Relaxed structures: Zn0.3125Cd0.6875Te/Zn0.1875Cd0.5Mg0.3125Te on Zn0.375Cd0.625Te(001)

Each layer is strained to the substrate's lattice, and an alloy is one quasirandom cell.

Bulk Zn0.1875Cd0.5Mg0.3125Te, strained in its (001) plane (8 Cd, 5 Mg, 16 Te and 3 Zn atoms), relaxed in r2SCAN+rVV10:
32
Lattice="8.9972 0 0 0 8.9972 0 0 0 12.996" pbc="T T T"
Cd 0.008 4.507 0.784
Cd 4.486 4.502 0.801
Zn 0.004 8.994 0.799
Cd 4.485 8.988 0.815
Te 2.127 8.965 2.387
Te 6.86 8.993 2.356
Te 2.235 4.53 2.49
Te 6.757 4.499 2.457
Cd 2.177 2.219 4.088
Cd 6.816 2.218 4.093
Mg 2.175 6.774 4.108
Cd 6.813 6.776 4.105
Te 4.497 2.216 5.682
Te 4.466 6.791 5.66
Te 8.995 2.248 5.885
Te 0.019 6.746 5.87
Mg 4.483 -0.001 7.318
Cd 4.494 4.508 7.317
Zn 8.995 4.5 7.336
Zn 8.99 8.994 7.331
Te 6.815 8.964 8.839
Te 2.166 0 8.855
Te 2.14 4.497 8.905
Te 6.853 4.53 8.892
Mg 2.215 2.224 10.51
Cd 6.813 2.225 10.526
Mg 2.217 6.772 10.51
Mg 6.809 6.775 10.548
Te 4.479 2.245 12.112
Te 4.501 6.747 12.087
Te 0.045 2.144 12.247
Te 0.021 6.859 12.221

A superlattice of the two layers (29 Cd, 6 Mg, 48 Te and 13 Zn atoms), relaxed in r2SCAN:
96
Lattice="8.9972 0 0 0 8.9972 0 0 0 38.7738" pbc="T T T"
Cd 4.53 4.495 0.734
Zn 4.524 0.029 0.786
Zn 8.971 0.017 0.797
Zn 8.967 4.481 0.787
Te 2.255 0.006 2.188
Te 6.742 0.091 2.296
Te 2.159 4.504 2.256
Te 6.835 4.417 2.367
Cd 2.239 2.233 3.906
Zn 6.756 2.237 3.888
Cd 2.237 6.776 3.904
Cd 6.759 6.775 3.938
Te 8.893 2.241 5.469
Te 4.6 2.252 5.45
Te 4.477 6.748 5.596
Te 0.021 6.751 5.618
Cd 0.016 0.05 7.226
Cd 4.477 0.051 7.221
Cd 0.017 4.444 7.231
Cd 4.479 4.449 7.227
Te 6.751 0.003 8.869
Te 6.746 4.499 8.889
Te 2.239 0.117 8.951
Te 2.249 4.388 8.971
Zn 2.233 2.243 10.539
Cd 2.224 6.761 10.54
Cd 6.773 2.241 10.553
Cd 6.774 6.76 10.552
Te 4.399 2.171 12.073
Te 0.104 2.257 12.147
Te 4.507 6.842 12.202
Te 8.989 6.738 12.281
Zn 0.006 0.044 13.651
Zn 4.501 0.053 13.655
Zn 0.007 4.45 13.68
Cd 4.512 4.461 13.721
Te 2.252 0.016 15.085
Te 6.755 0.128 15.123
Te 2.134 4.49 15.234
Te 6.879 4.375 15.275
Cd 6.793 6.8 16.748
Zn 6.802 2.198 16.81
Cd 2.209 6.804 16.819
Cd 2.217 2.199 16.858
Te 4.621 2.237 18.336
Te 4.519 6.748 18.411
Te 8.892 2.115 18.459
Te 8.978 6.873 18.529
Cd 8.98 4.473 20.021
Cd 4.512 0.019 20.079
Zn 8.974 0.012 20.082
Cd 4.518 4.468 20.061
Te 2.132 8.988 21.626
Te 6.857 -0.001 21.665
Te 2.232 4.507 21.713
Te 6.766 4.491 21.75
Mg 2.183 6.767 23.324
Cd 2.179 2.224 23.361
Cd 6.817 2.22 23.397
Cd 6.815 6.768 23.394
Te 4.447 6.79 24.922
Te 4.489 2.21 24.973
Te 0.048 6.745 25.127
Te 0.009 2.246 25.172
Zn 0.004 4.506 26.614
Cd 4.482 4.513 26.593
Zn 0.006 8.984 26.609
Mg 4.484 8.983 26.596
Te 2.174 8.992 28.145
Te 6.818 8.956 28.111
Te 2.135 4.499 28.194
Te 6.85 4.531 28.159
Mg 2.195 2.226 29.79
Cd 6.809 2.226 29.798
Mg 2.195 6.766 29.798
Mg 6.806 6.766 29.814
Te 4.495 6.739 31.341
Te 4.466 2.25 31.377
Te 0.039 2.152 31.535
Te 0.007 6.848 31.501
Cd 0.012 4.511 33.089
Cd 4.479 4.506 33.067
Zn 0.004 8.988 33.072
Cd 4.475 8.982 33.06
Te 6.848 8.984 34.597
Te 6.738 4.506 34.741
Te 2.131 8.943 34.652
Te 2.254 4.546 34.798
Cd 2.201 2.198 36.347
Cd 6.793 2.196 36.337
Mg 2.202 6.794 36.423
Cd 6.788 6.795 36.378
Te 4.505 2.129 37.968
Te 4.49 6.887 37.998
Te 8.987 2.244 38.101
Te 8.991 6.753 38.132
